Relaxed surfaces of MgP2 (C2/c)

Miller indices refer to the conventional cell with roughly a = 11.2 Å, b = 11.2 Å, c = 8.8 Å, beta = 108.4°. A slab's termination, or an adsorbate's site, needn't be the most stable one. Unless it was free, the lattice is the bulk crystal's, which may come from another functional.

A (11-1) slab (16 Mg and 32 P atoms), relaxed in r2SCAN:
48
Lattice="7.8977 0 0 -1.928 10.4334 0 0 0 24.9654" pbc="T T F"
P 1.116 0.352 7.124
P 6.845 4.136 7.136
P 3.116 4.236 7.1
Mg 4.973 0.76 7.587
P 4.948 3.201 7.732
Mg 1.064 2.812 7.868
Mg 1.005 7.437 7.893
Mg 5.067 7.551 7.91
P 3.084 6.154 8.142
P 5.237 10.041 8.056
P -0.969 6.027 8.205
P 0.921 9.931 8.197
Mg 4.946 3.004 10.241
P 5.02 10.179 10.26
P 1.063 2.667 10.412
P -1.098 6.279 10.438
P 3.095 6.363 10.384
P 0.947 10.034 10.413
P 7.074 1.776 11.106
P 4.914 5.363 11.144
P 2.878 1.669 11.182
Mg 3.066 8.863 11.192
Mg 1.029 5.031 11.29
Mg -1.061 8.772 11.28
Mg 7.031 1.662 13.686
Mg 4.941 5.402 13.676
Mg 2.904 1.57 13.774
P 1.055 5.07 13.822
P 3.091 8.765 13.784
P -1.104 8.658 13.859
P 7.068 4.154 14.527
P 5.023 0.399 14.552
P 2.875 4.07 14.582
P 4.907 7.766 14.554
P 0.95 0.255 14.706
Mg 1.024 7.43 14.724
P 5.049 0.502 16.769
P 2.886 4.279 16.824
P 6.939 4.407 16.76
P 0.733 0.393 16.909
Mg 0.902 2.883 17.056
Mg 4.965 2.997 17.073
Mg 4.905 7.622 17.097
P 1.021 7.232 17.233
Mg 0.997 9.674 17.379
P -0.875 6.297 17.829
P 4.853 10.081 17.842
P 2.854 6.197 17.865

A (010) slab (16 Mg and 32 P atoms), relaxed in r2SCAN:
48
Lattice="8.9894 0 0 3.405 10.6447 0 0 0 24.4515" pbc="T T F"
P 6.457 1.043 7.304
P 10.432 9.601 7.304
P 3.95 5.322 7.38
P 2.247 0 7.471
Mg 1.139 2.159 7.892
Mg 6.761 8.485 7.892
Mg 4.244 1.024 8.625
P 2.449 4.374 8.623
P 5.451 6.271 8.623
Mg 3.656 9.62 8.625
P 7.695 2.193 8.817
P 9.194 8.452 8.817
Mg 6.645 4.339 9.943
Mg 10.244 6.306 9.943
P 3.209 2.946 10.162
P 4.691 7.698 10.162
P 8.377 0.732 10.281
P 8.512 9.913 10.281
P 4.708 3.784 11.506
P 3.192 6.861 11.506
P 6.742 0 11.552
Mg 1.237 1.903 11.553
P 8.444 5.322 11.59
Mg 6.663 8.742 11.553
P 2.247 0 12.9
Mg 5.732 1.903 12.898
P 9.202 3.784 12.945
P 3.95 5.322 12.861
P 7.687 6.861 12.945
Mg 11.157 8.742 12.898
P 3.883 0.732 14.171
P 4.017 9.913 14.171
P 7.704 2.946 14.289
P 9.185 7.698 14.289
Mg 2.15 4.339 14.508
Mg 5.749 6.306 14.508
P 3.2 2.193 15.634
P 4.7 8.452 15.634
Mg 8.738 1.024 15.826
P 6.943 4.374 15.829
P 9.946 6.271 15.829
Mg 8.151 9.62 15.826
Mg 5.633 2.159 16.559
Mg 11.256 8.485 16.559
P 6.742 0 16.981
P 1.962 1.043 17.147
P 8.444 5.322 17.071
P 5.938 9.601 17.147

A (110) slab (16 Mg and 32 P atoms), relaxed in r2SCAN:
48
Lattice="7.8977 0 0 -1.9378 8.778 0 0 0 28.5763" pbc="T T F"
P 2.826 2.898 7.022
P 7.212 3.04 6.951
P 1.116 4.28 7.087
Mg 5.001 4.052 7.545
P 6.954 1.602 8.609
P 2.889 1.447 8.678
Mg 4.976 0.163 8.87
Mg 0.909 0.061 8.978
Mg 1.056 5.129 9.412
P 4.947 5.611 9.568
P -1.035 6.583 10.093
P 3.084 6.706 10.077
P 2.868 2.063 10.837
P 7.056 2.143 10.796
P 1.034 3.266 11.105
Mg 4.939 3.629 11.162
P -0.989 7.28 12.179
P 3.081 7.451 12.157
Mg 2.91 0.057 12.506
Mg 7.014 0.18 12.512
Mg 1.024 4.286 13.393
P 4.89 4.634 13.47
P -1.112 5.727 13.735
P 3.08 5.877 13.71
P 7.081 1.31 14.842
P 2.89 1.16 14.867
P 1.08 2.402 15.107
Mg 4.945 2.751 15.184
Mg -1.044 6.857 16.065
Mg 3.059 6.979 16.071
P 0.95 8.364 16.419
P 5.021 8.535 16.398
Mg 1.031 3.408 17.414
P 4.936 3.771 17.471
P 3.102 4.974 17.739
P 6.812 4.894 17.78
P 2.885 0.33 18.499
P 7.005 0.453 18.483
P 1.023 1.426 19.009
Mg 4.914 1.908 19.164
Mg 5.061 6.976 19.598
Mg 0.994 6.874 19.706
P 3.081 5.59 19.898
P -0.985 5.435 19.967
Mg 0.969 2.985 21.032
P 4.854 2.757 21.49
P 6.656 3.997 21.626
P 3.144 4.139 21.555

A (10-1) slab (24 Mg and 48 P atoms), relaxed in r2SCAN:
72
Lattice="11.162 0 0 0 12.0206 0 0 0 26.188" pbc="T T F"
P 3.517 5.257 7.118
P 2.064 11.267 7.118
P 3.757 0.664 7.255
P 1.824 6.674 7.255
Mg 2.69 2.898 7.498
Mg 2.891 8.908 7.498
P 4.949 5.279 8.785
P 0.632 11.289 8.785
P 10.542 1.081 8.925
P 6.201 7.091 8.925
P 0.81 2.708 9.144
P 4.771 8.718 9.144
P 4.685 1.016 9.254
Mg 6.05 3.159 9.341
P 0.896 7.026 9.254
Mg 10.693 9.17 9.341
Mg 10.895 4.858 9.622
Mg 5.848 10.869 9.622
Mg 3.636 5.055 10.925
Mg 1.945 11.066 10.925
P 3.369 1.119 11.022
P 2.083 2.912 10.99
P 2.212 7.129 11.022
P 3.498 8.922 10.99
Mg 9.182 0.962 11.087
Mg 7.561 6.972 11.087
P 7.745 3.127 11.208
P 8.998 9.137 11.208
P 9.034 4.907 11.285
P 7.709 10.917 11.285
P 6.35 3.177 12.92
P 10.393 9.187 12.92
Mg 4.919 1.102 13.027
Mg 0.662 7.112 13.027
P 5.08 4.966 13.094
P 10.314 4.966 13.094
P 0.501 10.977 13.094
P 6.429 10.977 13.094
Mg 0.662 2.82 13.161
Mg 4.919 8.831 13.161
P 10.393 0.745 13.268
P 6.35 6.756 13.268
P 9.034 5.025 14.903
P 7.709 11.036 14.903
P 8.998 0.796 14.98
P 7.745 6.806 14.98
Mg 7.561 2.96 15.101
Mg 9.182 8.97 15.101
P 3.498 1.01 15.198
P 2.212 2.804 15.166
P 2.083 7.021 15.198
P 3.369 8.814 15.166
Mg 3.636 4.877 15.263
Mg 1.945 10.887 15.263
Mg 10.895 5.074 16.566
Mg 5.848 11.084 16.566
Mg 10.693 0.763 16.847
Mg 6.05 6.773 16.847
P 0.896 2.906 16.934
P 4.685 8.917 16.934
P 4.771 1.215 17.044
P 0.81 7.225 17.044
P 6.201 2.842 17.263
P 10.542 8.852 17.263
P 4.949 4.653 17.403
P 0.632 10.664 17.403
Mg 2.891 1.024 18.69
Mg 2.69 7.034 18.69
P 1.824 3.258 18.933
P 3.757 9.268 18.933
P 3.517 4.676 19.07
P 2.064 10.686 19.07
